Relaxed structures from a DFT study of interstitial H at the double Shockley stacking fault (6,2) on (0001) in SiC (P63mc); 4H polytype

They can include metastable forms, forms that only their symmetry keeps from distorting, and reference structures, such as a clean host or a free molecule. Many lattices were held, and may come from another functional. Learned potentials proposed many of the starting structures, and made any amorphous part.

A periodic cell with the fault and a point defect at one site (144 C, 1 H and 144 Si atoms, charge +1), relaxed in r2SCAN:
289
Lattice="9.2277 -5.3276 0 0 10.6552 0 -1.538 0.8879 30.1994" pbc="T T T"
Si 7.68 -2.663 0.01
Si 3.079 -0.023 0
Si 6.147 -0.005 0.009
Si 9.212 -0.005 0.005
Si 4.623 2.665 0.01
Si 7.688 2.656 0.008
Si 3.087 5.323 0.006
Si 6.153 5.322 0.009
Si 9.221 5.305 0
Si 1.537 7.981 0.008
Si 4.613 7.984 0.008
H 1.489 3.588 1.246
C 4.608 -2.66 1.895
C 7.682 -2.665 1.9
C -0.004 0.01 1.886
C 3.073 0.012 1.886
C 6.15 0.001 1.897
C 1.538 2.72 1.942
C 4.619 2.663 1.899
C 7.692 2.667 1.895
C -0.003 5.321 1.902
C 3.076 5.323 1.901
C 6.15 5.329 1.896
C 1.536 7.991 1.895
Si 6.139 -1.772 2.537
Si 1.533 0.866 2.512
Si 4.618 0.889 2.536
Si 7.684 0.896 2.536
Si 6.16 3.555 2.536
Si 1.536 6.219 2.543
Si 4.615 6.223 2.535
Si 7.681 6.216 2.537
Si 0.001 8.88 2.533
Si 3.07 8.881 2.533
Si -0.073 3.574 2.6
Si 3.141 3.574 2.592
C 7.686 -4.433 4.423
C 3.072 -1.767 4.42
C 6.148 -1.771 4.424
C 1.536 0.911 4.396
C 4.614 0.894 4.423
C 7.689 0.895 4.424
C 3.084 3.561 4.45
C 6.152 3.557 4.424
C 1.536 6.22 4.428
C 4.612 6.223 4.424
C 0 8.888 4.42
C -0.013 3.561 4.454
Si -0.004 0.01 5.048
Si 3.076 0.01 5.048
Si 4.61 -2.656 5.055
Si 7.676 -2.663 5.07
Si 6.151 0.005 5.056
Si 1.537 2.674 5.063
Si 4.623 2.665 5.068
Si 7.69 2.672 5.055
Si -0.005 5.344 5.069
Si 3.077 5.342 5.067
Si 6.149 5.333 5.056
Si 1.536 8 5.055
C 4.61 -2.657 6.935
C 7.684 -2.659 6.943
C 0.001 0.009 6.928
C 3.071 0.009 6.928
C 6.15 0.006 6.935
C 1.536 2.67 6.937
C 4.615 2.668 6.942
C 7.689 2.671 6.935
C -0.003 5.336 6.942
C 3.074 5.335 6.941
C 6.149 5.334 6.935
C 1.536 7.998 6.935
Si 6.146 -3.547 7.576
Si 1.536 -0.881 7.57
Si 4.611 -0.881 7.57
Si 7.686 -0.882 7.577
Si -0.003 1.781 7.574
Si 3.075 1.781 7.574
Si 6.153 1.781 7.576
Si 1.536 4.447 7.576
Si 4.613 4.445 7.576
Si 7.689 4.447 7.57
Si -0.001 7.112 7.576
Si 3.073 7.111 7.576
C 6.148 -3.548 9.461
C 1.536 -0.883 9.457
C 4.611 -0.883 9.458
C 7.687 -0.884 9.461
C -0.002 1.78 9.46
C 3.074 1.78 9.46
C 6.151 1.78 9.461
C 1.536 4.443 9.461
C 4.612 4.443 9.461
C 7.689 4.445 9.458
C -0.002 7.109 9.461
C 3.073 7.108 9.461
Si 4.611 -2.659 10.09
Si 7.687 -2.66 10.09
Si -0.002 0.004 10.089
Si 3.074 0.004 10.089
Si 6.149 0.004 10.09
Si 1.536 2.667 10.09
Si 4.613 2.667 10.09
Si 7.688 2.668 10.09
Si -0.002 5.332 10.09
Si 3.074 5.332 10.09
Si 6.15 5.331 10.089
Si 1.536 7.996 10.09
C 4.613 -2.661 11.972
C 7.689 -2.662 11.972
C -0.001 0.002 11.971
C 3.074 0.002 11.971
C 6.15 0.002 11.972
C 1.537 2.666 11.971
C 4.613 2.666 11.972
C 7.689 2.666 11.972
C -0.001 5.33 11.972
C 3.075 5.33 11.972
C 6.151 5.33 11.971
C 1.537 7.994 11.972
Si 7.689 -4.438 12.6
Si 3.075 -1.774 12.601
Si 6.151 -1.774 12.601
Si 1.537 0.89 12.6
Si 4.613 0.89 12.601
Si 7.688 0.89 12.6
Si -0.001 3.554 12.601
Si 3.075 3.554 12.6
Si 6.151 3.553 12.601
Si 1.537 6.218 12.601
Si 4.613 6.218 12.6
Si -0.001 8.881 12.601
C 7.689 -4.439 14.485
C 3.075 -1.775 14.485
C 6.151 -1.775 14.485
C 1.537 0.888 14.485
C 4.613 0.888 14.485
C 7.689 0.888 14.485
C 0 3.552 14.485
C 3.076 3.552 14.485
C 6.151 3.552 14.485
C 1.537 6.216 14.485
C 4.613 6.216 14.485
C -0.001 8.88 14.485
Si 6.151 -3.552 15.111
Si 1.537 -0.888 15.112
Si 4.613 -0.888 15.112
Si 7.689 -0.888 15.111
Si -0.001 1.776 15.112
Si 3.075 1.776 15.112
Si 6.151 1.776 15.112
Si 1.538 4.44 15.112
Si 4.613 4.44 15.112
Si 7.689 4.44 15.112
Si -0.001 7.104 15.112
Si 3.075 7.104 15.112
C 4.614 -0.889 16.998
C 7.689 -0.889 16.998
C 0 1.774 16.999
C 3.076 1.774 16.998
C 6.151 1.774 16.998
C 1.538 4.438 16.999
C 4.614 4.438 16.998
C 7.689 4.438 16.998
C 0 7.102 16.998
C 3.076 7.102 16.998
C 6.152 7.102 16.998
C 1.538 9.766 16.998
Si 7.689 -2.666 17.623
Si 3.075 -0.002 17.623
Si 6.151 -0.002 17.623
Si 1.538 2.662 17.623
Si 4.613 2.662 17.623
Si 7.689 2.662 17.623
Si 0 5.326 17.623
Si 3.076 5.326 17.623
Si 6.152 5.326 17.623
Si 1.537 7.99 17.623
Si 4.613 7.99 17.623
Si 0 10.653 17.623
C 7.689 -2.667 19.512
C 3.075 -0.003 19.512
C 6.151 -0.003 19.512
C 1.537 2.661 19.512
C 4.613 2.661 19.511
C 7.689 2.66 19.512
C -0.001 5.324 19.512
C 3.075 5.325 19.512
C 6.151 5.325 19.511
C 1.537 7.988 19.511
C 4.613 7.989 19.511
C -0.001 10.652 19.512
Si 6.151 -1.779 20.133
Si 1.537 0.885 20.133
Si 4.613 0.885 20.133
Si 7.689 0.885 20.133
Si -0.001 3.548 20.133
Si 3.075 3.549 20.133
Si 6.151 3.549 20.133
Si 1.537 6.212 20.133
Si 4.613 6.213 20.133
Si 7.689 6.212 20.133
Si -0.001 8.876 20.133
Si 3.075 8.876 20.133
C 6.15 -1.78 22.024
C 1.536 0.884 22.024
C 4.612 0.884 22.023
C 7.688 0.884 22.024
C -0.002 3.548 22.024
C 3.074 3.548 22.024
C 6.15 3.548 22.023
C 1.536 6.212 22.024
C 4.612 6.212 22.023
C 7.688 6.211 22.024
C -0.002 8.875 22.023
C 3.074 8.875 22.023
Si 4.611 -0.892 22.649
Si 7.688 -0.892 22.648
Si -0.002 1.771 22.648
Si 3.074 1.772 22.648
Si 6.15 1.772 22.648
Si 1.536 4.436 22.648
Si 4.613 4.436 22.649
Si 7.688 4.435 22.648
Si -0.002 7.099 22.649
Si 3.074 7.099 22.649
Si 6.15 7.099 22.648
Si 1.536 9.762 22.648
C 4.611 -0.893 24.546
C 7.688 -0.894 24.547
C -0.002 1.769 24.546
C 3.074 1.771 24.546
C 6.149 1.771 24.546
C 1.536 4.434 24.547
C 4.613 4.435 24.546
C 7.688 4.433 24.545
C -0.002 7.097 24.547
C 3.074 7.098 24.546
C 6.15 7.098 24.546
C 1.536 9.76 24.546
Si 6.148 -1.781 25.16
Si 1.537 0.88 25.159
Si 4.612 0.883 25.164
Si 7.687 0.883 25.161
Si -0.002 3.545 25.158
Si 3.077 3.547 25.16
Si 6.15 3.545 25.164
Si 1.537 6.211 25.161
Si 4.612 6.21 25.164
Si 7.687 6.207 25.159
Si -0.002 8.873 25.164
Si 3.074 8.873 25.164
C 6.146 -1.782 27.054
C 1.538 0.876 27.052
C 4.612 0.881 27.058
C 7.686 0.882 27.056
C -0.001 3.542 27.06
C 3.079 3.546 27.054
C 6.151 3.543 27.058
C 1.538 6.21 27.056
C 4.612 6.209 27.058
C 7.687 6.204 27.053
C -0.002 8.871 27.057
C 3.074 8.871 27.058
Si 7.675 -2.679 27.658
Si 3.077 -0.01 27.682
Si 6.148 -0.007 27.682
Si 1.55 2.648 27.657
Si 4.615 2.656 27.685
Si 7.688 2.658 27.684
Si -0.002 5.329 27.664
Si 3.076 5.321 27.682
Si 6.148 5.318 27.682
Si 1.536 7.986 27.684
Si 4.61 7.983 27.685
Si -0.002 10.645 27.68
C 7.67 -2.686 29.568
C 3.077 -0.01 29.581
C 6.147 -0.007 29.582
C 1.559 2.64 29.567
C 4.612 2.657 29.584
C 7.69 2.653 29.584
C -0.001 5.311 29.576
C 3.077 5.321 29.582
C 6.148 5.317 29.58
C 1.536 7.981 29.584
C 4.614 7.985 29.585
C -0.002 10.646 29.58
Si 0.002 3.488 30.012

A periodic cell with the fault and a point defect at one site (144 C, 1 H and 144 Si atoms, charge +1), relaxed in r2SCAN:
289
Lattice="9.2277 -5.3276 0 0 10.6552 0 -1.538 0.8879 30.1994" pbc="T T T"
Si 7.68 -2.663 0.006
Si 6.149 -0.006 0.005
Si 9.215 -0.006 0.002
Si 4.623 2.664 0.006
Si 7.69 2.655 0.004
Si 3.09 5.322 0.001
Si 6.156 5.321 0.005
Si 1.539 7.98 0.004
Si 4.615 7.983 0.004
H 1.581 3.594 1.245
C 4.611 -2.661 1.891
C 7.684 -2.665 1.896
C 0.002 0.011 1.882
C 3.078 0.009 1.882
C 6.153 0.001 1.893
C 1.537 2.72 1.935
C 4.621 2.662 1.896
C 7.695 2.667 1.891
C 0 5.322 1.897
C 3.08 5.321 1.899
C 6.154 5.328 1.893
C 1.539 7.99 1.892
Si 6.143 -1.773 2.533
Si 1.542 0.865 2.509
Si 4.622 0.888 2.533
Si 7.688 0.895 2.532
Si 6.164 3.555 2.533
Si 1.539 6.219 2.539
Si 4.619 6.223 2.532
Si 7.685 6.217 2.532
Si 0.005 8.88 2.529
Si 3.074 8.879 2.529
Si -0.066 3.573 2.588
Si 3.148 3.573 2.595
C 7.689 -4.434 4.419
C 3.075 -1.768 4.416
C 6.152 -1.771 4.421
C 1.539 0.91 4.392
C 4.617 0.894 4.419
C 7.692 0.895 4.42
C -0.009 3.56 4.446
C 3.088 3.56 4.449
C 6.155 3.556 4.421
C 1.54 6.219 4.425
C 4.615 6.222 4.42
C 0.003 8.888 4.416
Si -0.001 0.009 5.044
Si 3.079 0.009 5.044
Si 4.613 -2.657 5.052
Si 7.68 -2.663 5.065
Si 6.155 0.005 5.052
Si 1.539 2.674 5.059
Si 4.627 2.664 5.066
Si 7.693 2.671 5.052
Si -0.002 5.342 5.063
Si 3.08 5.343 5.065
Si 6.152 5.332 5.053
Si 1.539 7.999 5.052
C 4.613 -2.658 6.931
C 7.687 -2.66 6.938
C 0.004 0.008 6.924
C 3.074 0.008 6.924
C 6.153 0.005 6.931
C 1.539 2.669 6.933
C 4.618 2.667 6.939
C 7.692 2.67 6.931
C 0 5.335 6.938
C 3.077 5.335 6.938
C 6.152 5.333 6.932
C 1.539 7.997 6.931
Si 6.149 -3.547 7.572
Si 1.539 -0.882 7.566
Si 4.613 -0.882 7.566
Si 7.689 -0.883 7.572
Si 0 1.78 7.57
Si 3.078 1.78 7.57
Si 6.156 1.78 7.572
Si 1.538 4.446 7.572
Si 4.616 4.445 7.572
Si 7.692 4.446 7.566
Si 0.001 7.111 7.572
Si 3.076 7.111 7.572
C 6.15 -3.549 9.457
C 1.538 -0.884 9.454
C 4.613 -0.884 9.454
C 7.689 -0.885 9.457
C 0 1.779 9.456
C 3.076 1.779 9.456
C 6.154 1.779 9.457
C 1.538 4.442 9.457
C 4.615 4.443 9.457
C 7.691 4.444 9.454
C 0.001 7.107 9.457
C 3.076 7.107 9.457
Si 4.613 -2.66 10.086
Si 7.689 -2.661 10.086
Si 0.001 0.003 10.085
Si 3.076 0.003 10.085
Si 6.152 0.003 10.086
Si 1.538 2.666 10.086
Si 4.615 2.666 10.086
Si 7.691 2.667 10.086
Si 0 5.331 10.086
Si 3.077 5.331 10.086
Si 6.153 5.33 10.086
Si 1.538 7.995 10.086
C 4.615 -2.662 11.968
C 7.691 -2.663 11.968
C 0.001 0.001 11.967
C 3.077 0.001 11.967
C 6.152 0.001 11.968
C 1.539 2.665 11.968
C 4.615 2.664 11.967
C 7.691 2.665 11.968
C 0.001 5.328 11.968
C 3.077 5.328 11.968
C 6.153 5.328 11.968
C 1.539 7.993 11.968
Si 7.691 -4.439 12.596
Si 3.077 -1.775 12.597
Si 6.153 -1.775 12.597
Si 1.539 0.888 12.596
Si 4.615 0.888 12.597
Si 7.691 0.889 12.596
Si 0.001 3.552 12.597
Si 3.077 3.552 12.597
Si 6.153 3.552 12.597
Si 1.539 6.216 12.596
Si 4.615 6.216 12.596
Si 0.001 8.88 12.597
C 7.691 -4.441 14.481
C 3.077 -1.777 14.481
C 6.153 -1.777 14.481
C 1.539 0.886 14.481
C 4.615 0.886 14.481
C 7.691 0.887 14.481
C 0.001 3.55 14.481
C 3.077 3.55 14.481
C 6.153 3.55 14.481
C 1.539 6.214 14.481
C 4.615 6.214 14.481
C 0.001 8.878 14.481
Si 6.153 -3.553 15.108
Si 1.539 -0.89 15.108
Si 4.615 -0.89 15.108
Si 7.691 -0.89 15.107
Si 0.001 1.774 15.108
Si 3.077 1.774 15.108
Si 6.153 1.774 15.107
Si 1.539 4.438 15.107
Si 4.615 4.438 15.107
Si 7.691 4.438 15.107
Si 0.001 7.102 15.107
Si 3.077 7.102 15.107
C 4.615 -0.891 16.994
C 7.691 -0.891 16.994
C 0.002 1.773 16.994
C 3.077 1.773 16.994
C 6.153 1.773 16.994
C 1.539 4.436 16.994
C 4.615 4.437 16.994
C 7.691 4.437 16.994
C 0.001 7.1 16.994
C 3.077 7.1 16.994
C 6.153 7.1 16.994
C 1.539 9.764 16.994
Si 7.691 -2.667 17.618
Si 3.077 -0.004 17.619
Si 6.153 -0.003 17.618
Si 1.539 2.66 17.618
Si 4.615 2.66 17.618
Si 7.691 2.66 17.618
Si 0.001 5.324 17.618
Si 3.077 5.324 17.618
Si 6.153 5.324 17.618
Si 1.539 7.988 17.618
Si 4.615 7.988 17.618
Si 0.001 10.652 17.618
C 7.691 -2.669 19.507
C 3.077 -0.005 19.507
C 6.153 -0.005 19.507
C 1.539 2.659 19.507
C 4.615 2.659 19.507
C 7.691 2.659 19.507
C 0.001 5.323 19.507
C 3.077 5.323 19.507
C 6.153 5.323 19.507
C 1.539 7.987 19.507
C 4.615 7.987 19.507
C 0.001 10.65 19.507
Si 6.153 -1.781 20.129
Si 1.539 0.883 20.129
Si 4.615 0.883 20.129
Si 7.691 0.883 20.129
Si 0.001 3.547 20.129
Si 3.077 3.547 20.129
Si 6.153 3.547 20.129
Si 1.539 6.211 20.129
Si 4.615 6.211 20.129
Si 7.691 6.211 20.129
Si 0.001 8.874 20.129
Si 3.077 8.874 20.129
C 6.152 -1.781 22.019
C 1.538 0.882 22.019
C 4.614 0.883 22.019
C 7.69 0.883 22.019
C 0 3.546 22.019
C 3.076 3.547 22.019
C 6.152 3.546 22.019
C 1.538 6.21 22.019
C 4.614 6.21 22.019
C 7.69 6.21 22.019
C 0 8.874 22.019
C 3.076 8.874 22.019
Si 4.613 -0.893 22.644
Si 7.69 -0.893 22.644
Si 0 1.77 22.644
Si 3.076 1.77 22.644
Si 6.152 1.77 22.644
Si 1.538 4.434 22.644
Si 4.615 4.434 22.644
Si 7.69 4.433 22.644
Si 0 7.098 22.644
Si 3.077 7.098 22.644
Si 6.152 7.098 22.644
Si 1.538 9.761 22.644
C 4.613 -0.894 24.541
C 7.69 -0.895 24.543
C 0.001 1.768 24.542
C 3.077 1.769 24.542
C 6.152 1.769 24.542
C 1.539 4.433 24.543
C 4.616 4.433 24.542
C 7.691 4.431 24.541
C 0.001 7.096 24.542
C 3.077 7.096 24.542
C 6.152 7.097 24.541
C 1.539 9.759 24.541
Si 6.15 -1.782 25.156
Si 1.54 0.878 25.155
Si 4.615 0.881 25.16
Si 7.69 0.882 25.158
Si 0.001 3.544 25.155
Si 3.079 3.545 25.156
Si 6.153 3.544 25.16
Si 1.539 6.209 25.158
Si 4.615 6.209 25.16
Si 7.69 6.206 25.155
Si 0.001 8.871 25.16
Si 3.076 8.871 25.16
C 6.148 -1.783 27.05
C 1.54 0.875 27.049
C 3.081 3.545 27.05
C 7.689 6.202 27.049
C 4.614 0.88 27.053
C 7.689 0.88 27.053
C 0 3.541 27.056
C 6.153 3.542 27.054
C 1.54 6.208 27.052
C 4.614 6.208 27.054
C 0.001 8.87 27.053
C 3.076 8.87 27.054
Si 7.677 -2.68 27.654
Si 3.079 -0.011 27.678
Si 6.15 -0.007 27.678
Si 1.551 2.647 27.654
Si 4.617 2.655 27.681
Si 7.69 2.656 27.681
Si 0.001 5.327 27.661
Si 3.078 5.32 27.678
Si 6.15 5.317 27.678
Si 1.539 7.984 27.68
Si 4.612 7.982 27.681
Si 0.001 10.644 27.676
C 7.669 -2.688 29.563
C 3.079 -0.012 29.576
C 6.149 -0.008 29.578
C 1.557 2.64 29.565
C 4.613 2.656 29.581
C 7.692 2.652 29.58
C 0.001 5.309 29.573
C 3.079 5.32 29.578
C 6.15 5.316 29.577
C 1.538 7.98 29.58
C 4.616 7.983 29.581
C 0.001 10.645 29.576
Si -0.002 3.487 30.012
Si 1.544 0.864 30.195
Si 7.685 6.192 30.196

A periodic cell with the fault and a point defect at one site (144 C, 1 H and 144 Si atoms, charge +1), relaxed in r2SCAN:
289
Lattice="9.2277 -5.3276 0 0 10.6552 0 -1.538 0.8879 30.1994" pbc="T T T"
C 7.684 -2.666 1.888
C 3.071 -0.009 1.882
C 6.147 -0.003 1.89
C 1.528 2.66 1.886
C 4.607 2.661 1.895
C 7.685 2.662 1.89
C -0.005 5.327 1.888
C 3.07 5.326 1.89
C 6.148 5.325 1.89
C 1.533 7.988 1.888
C 4.611 7.987 1.888
C -0.017 10.645 1.874
Si 1.515 0.87 2.435
Si 6.147 -1.778 2.517
Si 4.612 0.881 2.512
Si 7.685 0.888 2.515
Si 6.148 3.55 2.517
Si -0.011 3.554 2.508
Si 3.069 3.554 2.511
Si 1.532 6.213 2.517
Si 4.611 6.212 2.516
Si 7.683 6.215 2.511
Si -0.004 8.874 2.511
Si 3.073 8.868 2.508
H 2.497 1.51 4.274
C 7.707 -4.434 4.412
C 6.147 -1.774 4.414
C 1.575 0.897 4.37
C 4.603 0.878 4.42
C 7.686 0.901 4.413
C -0.031 3.572 4.409
C 3.059 3.55 4.421
C 6.148 3.551 4.414
C 1.534 6.214 4.414
C 4.621 6.209 4.413
C 3.079 8.846 4.409
C 0.013 8.9 4.412
Si 7.674 -2.659 5.048
Si 6.158 0.002 5.046
Si 7.687 2.674 5.044
Si 3.078 5.339 5.047
Si 6.155 5.324 5.045
Si -0.011 5.35 5.046
Si 1.534 7.982 5.047
Si 4.624 7.975 5.046
Si 3.138 -0.098 5.084
Si 4.617 2.667 5.055
Si 1.478 2.785 5.098
Si -0.019 10.652 5.066
C 4.614 -2.665 6.928
C 7.686 -2.661 6.928
C 0.01 0.01 6.927
C 3.074 -0.006 6.936
C 6.151 0.003 6.928
C 1.529 2.67 6.941
C 4.612 2.666 6.93
C 7.69 2.669 6.926
C -0.003 5.332 6.928
C 3.075 5.33 6.928
C 6.153 5.329 6.926
C 1.536 7.992 6.928
Si 6.15 -3.552 7.569
Si 4.623 -0.893 7.575
Si 7.688 -0.884 7.569
Si -0.011 1.783 7.577
Si 3.079 1.778 7.567
Si 6.153 1.778 7.568
Si 4.614 4.443 7.568
Si 7.687 4.441 7.566
Si 1.536 4.457 7.578
Si -0.003 7.107 7.569
Si 3.076 7.105 7.569
Si 1.537 9.76 7.575
C 3.073 1.777 9.45
C 6.15 -3.55 9.454
C 1.536 -0.887 9.456
C 4.613 -0.887 9.456
C 7.688 -0.886 9.454
C -0.003 1.778 9.456
C 6.151 1.778 9.453
C 1.536 4.443 9.457
C 4.613 4.441 9.453
C 7.691 4.443 9.451
C -0.001 7.105 9.454
C 3.075 7.105 9.454
Si 4.613 -2.664 10.088
Si 7.686 -2.661 10.088
Si -0.001 0.001 10.088
Si 3.075 0.001 10.086
Si 6.152 0.002 10.087
Si 1.536 2.665 10.087
Si 4.614 2.666 10.085
Si 7.689 2.665 10.085
Si -0.003 5.33 10.088
Si 3.076 5.33 10.088
Si 6.151 5.329 10.085
Si 1.537 7.991 10.088
C 4.613 -2.663 11.967
C 7.688 -2.663 11.967
C -0.001 0 11.966
C 3.075 0.001 11.965
C 6.151 0.001 11.966
C 1.537 2.664 11.965
C 4.613 2.664 11.965
C 7.689 2.665 11.965
C -0.001 5.328 11.966
C 3.075 5.328 11.967
C 6.151 5.328 11.965
C 1.537 7.991 11.966
Si 7.688 -4.44 12.598
Si 3.075 -1.776 12.598
Si 6.151 -1.775 12.599
Si 1.537 0.888 12.598
Si 4.613 0.888 12.598
Si 7.689 0.889 12.598
Si -0.002 3.552 12.598
Si 3.075 3.552 12.598
Si 6.151 3.552 12.597
Si 1.537 6.216 12.599
Si 4.613 6.216 12.598
Si -0.001 8.879 12.598
C 3.075 -1.776 14.48
C 6.151 -1.776 14.48
C 1.537 0.888 14.479
C 4.613 0.888 14.48
C 7.689 0.888 14.48
C -0.001 3.551 14.48
C 3.075 3.551 14.48
C 6.151 3.551 14.479
C 1.538 6.215 14.48
C 4.613 6.215 14.48
C 7.689 6.215 14.48
C 0 8.879 14.48
Si 6.151 -3.552 15.109
Si 1.537 -0.888 15.109
Si 4.613 -0.888 15.11
Si 7.689 -0.888 15.109
Si -0.001 1.775 15.109
Si 3.075 1.775 15.109
Si 6.151 1.775 15.109
Si 1.537 4.439 15.109
Si 4.613 4.439 15.109
Si 7.689 4.439 15.109
Si -0.001 7.103 15.109
Si 3.075 7.103 15.109
C 1.538 -0.889 16.993
C 4.613 -0.888 16.993
C 7.689 -0.889 16.993
C -0.001 1.775 16.993
C 3.075 1.775 16.993
C 6.151 1.775 16.993
C 1.537 4.439 16.993
C 4.613 4.439 16.993
C 7.689 4.439 16.993
C 0 7.103 16.993
C 3.076 7.103 16.993
C 6.151 7.103 16.993
Si 4.613 -2.664 17.621
Si 7.689 -2.665 17.621
Si 3.075 -0.001 17.621
Si 6.151 0 17.62
Si 1.537 2.663 17.62
Si 4.613 2.663 17.62
Si 7.689 2.663 17.62
Si -0.001 5.327 17.62
Si 3.075 5.327 17.621
Si 6.151 5.327 17.621
Si 1.537 7.991 17.62
Si -0.001 10.654 17.62
C 7.688 -2.666 19.506
C 3.075 -0.001 19.506
C 6.151 -0.001 19.506
C 1.536 2.662 19.506
C 4.612 2.663 19.506
C 7.689 2.663 19.506
C -0.001 5.326 19.506
C 3.075 5.326 19.506
C 6.15 5.326 19.506
C 1.537 7.99 19.506
C 4.613 7.99 19.507
C -0.001 10.653 19.506
Si 6.15 -1.777 20.131
Si 1.536 0.886 20.131
Si 4.612 0.887 20.131
Si 7.688 0.887 20.131
Si -0.002 3.55 20.131
Si 3.074 3.55 20.131
Si 6.15 3.55 20.131
Si 1.536 6.214 20.131
Si 4.612 6.214 20.132
Si 7.688 6.214 20.131
Si -0.001 8.878 20.131
Si 3.074 8.878 20.131
C 6.148 -1.778 22.019
C 1.534 0.886 22.019
C 4.611 0.886 22.018
C 7.687 0.886 22.018
C -0.004 3.55 22.018
C 3.072 3.55 22.019
C 6.148 3.55 22.018
C 1.535 6.213 22.018
C 4.61 6.214 22.019
C 7.686 6.214 22.019
C -0.003 8.877 22.019
C 3.073 8.877 22.019
Si 4.61 -0.89 22.646
Si 7.686 -0.89 22.647
Si -0.004 1.774 22.647
Si 3.072 1.774 22.647
Si 6.149 1.774 22.647
Si 1.534 4.438 22.647
Si 4.61 4.437 22.647
Si 7.686 4.437 22.647
Si -0.003 7.101 22.647
Si 3.072 7.101 22.647
Si 6.148 7.102 22.647
Si 1.535 9.765 22.647
C 4.609 -0.89 24.542
C 7.685 -0.89 24.542
C -0.005 1.773 24.542
C 3.072 1.774 24.542
C 6.147 1.774 24.542
C 1.534 4.437 24.542
C 4.609 4.437 24.542
C 7.685 4.437 24.542
C -0.004 7.101 24.542
C 3.071 7.101 24.542
C 6.147 7.101 24.542
C 1.534 9.765 24.542
Si 6.147 -1.778 25.161
Si 1.534 0.886 25.161
Si 4.61 0.886 25.161
Si 7.685 0.886 25.161
Si -0.004 3.549 25.161
Si 3.072 3.549 25.162
Si 6.147 3.549 25.161
Si 1.534 6.213 25.161
Si 4.609 6.213 25.161
Si 7.685 6.213 25.161
Si -0.004 8.877 25.161
Si 3.072 8.877 25.161
C 6.146 -1.778 27.052
C 1.534 0.885 27.053
C 4.609 0.886 27.053
C 7.685 0.886 27.052
C -0.005 3.549 27.053
C 3.072 3.549 27.054
C 6.147 3.549 27.052
C 1.534 6.213 27.053
C 4.609 6.213 27.053
C 7.685 6.213 27.052
C -0.004 8.876 27.052
C 3.071 8.877 27.053
Si 7.684 -2.666 27.675
Si 3.073 -0.003 27.677
Si 6.147 -0.002 27.678
Si 1.534 2.661 27.677
Si 4.61 2.661 27.679
Si 7.686 2.661 27.677
Si -0.005 5.326 27.677
Si 3.071 5.325 27.679
Si 6.146 5.324 27.675
Si 1.534 7.989 27.678
Si 4.609 7.988 27.677
Si -0.004 10.652 27.675
C 7.684 -2.667 29.574
C 3.073 -0.005 29.575
C 6.147 -0.002 29.577
C 1.533 2.66 29.577
C 4.609 2.661 29.579
C 7.685 2.661 29.577
C -0.005 5.326 29.576
C 3.071 5.324 29.579
C 6.144 5.323 29.573
C 1.534 7.988 29.577
C 4.609 7.988 29.576
C -0.005 10.651 29.574
Si 6.146 -1.778 30.192
Si 1.536 0.881 30.184
Si 4.61 0.885 30.194
Si 7.685 0.886 30.193
Si 3.071 3.549 30.196
Si 6.147 3.548 30.194
Si -0.006 3.551 30.185
Si 1.534 6.213 30.194
Si 4.609 6.213 30.194
Si 7.68 6.209 30.178
Si -0.005 8.875 30.192
Si 3.072 8.875 30.193
